Ba4H4At3Br (I4mm)

This crystal was built from BaHAt (P4/nmm; itself a constructed crystal) by replacing 25% of the At by Cl in an ordered pattern, then replacing Cl by Br.

Method
Our DFT code relaxed the cell in r2SCAN, with our DFT code's soft PAW datasets, plane waves to 620 eV, Gaussian smearing of 0.02 eV. That geometry also served for the hybrid HSE06 (VASP). A copy was also relaxed with PBEsol (our DFT code).

Computing times, on virtual CPUs of a shared AMD EPYC server
Method | k-points | One run
r2SCAN (our DFT code) | 4×4×4 | 77 s on 1 CPU
PBEsol (our DFT code) | 4×4×4 | 66 s on 1 CPU
r2SCAN+SOC (our DFT code) | 4×4×4 | 55 s on 16 CPUs
TASK (VASP) | 4×4×4 | not given
HSE06 (VASP) | 2×2×2 | not given
HSE06+BSE (VASP) | 4×4×4 | not given
One run is the wall time to compute the 12-atom cell from scratch, at fixed geometry with those k-points, plus any analysis of its bands, orbitals and charges, which differs between methods. The time of a method with +BSE in its name includes its semilocal bands and screening, but not the run whose gap it borrows.

The formation energy's elemental references include the Br2 molecule. Spin-orbit coupling splits the 6p bands of At by 2 eV or more, so the gaps, masses and densities of states of a method without it are rough.

Properties
Property | r2SCAN | HSE06 | PBEsol
Band gap (eV) | 3.28 | 3.77 | 2.55
Formation energy (eV/atom) | −1.511 | n/a | −1.313
Volume per atom (Å³) | 30.07 | n/a | 28.10
Mean static permittivity | 9.7 | n/a | 10.2
Bulk modulus (GPa) | n/a | n/a | 25

In r2SCAN the gap is direct; the valence edge is mainly At p and H s; the conduction edge is mainly Ba d. Excitons were added by the Bethe-Salpeter equation (HSE06+BSE, in VASP), on r2SCAN bands moved rigidly to the gap of HSE06. The equation's k-mesh and limited bands can put its refractive index 5% off, or 10% near the absorption edge. HSE06's gap is often 1 to 3 eV too narrow in a wide-gap crystal, and about 1 eV in a thin film, which puts the excitons too low by as much, and an index up to 15% too high. In HSE06+BSE, the mean refractive index at 589 nm is 2.31.

Stability
At 0 K, r2SCAN finds no imaginary vibration at the zone centre.

Structure
data_Ba4H4At3Br
_symmetry_space_group_name_H-M 'I4mm'
_symmetry_Int_Tables_number 107
_cell_length_a 6.675
_cell_length_b 6.675
_cell_length_c 16.196
_cell_angle_alpha 90
_cell_angle_beta 90
_cell_angle_gamma 90
loop_
_atom_site_label
_atom_site_fract_x
_atom_site_fract_y
_atom_site_fract_z
H1 0.2538 0.2538 0.2484
Ba1 0 0 0.8305
Ba2 0 0 0.3253
Ba3 0 0.5 0.1626
Br1 0 0 0.1026
At1 0 0 0.5768
At2 0 0.5 0.423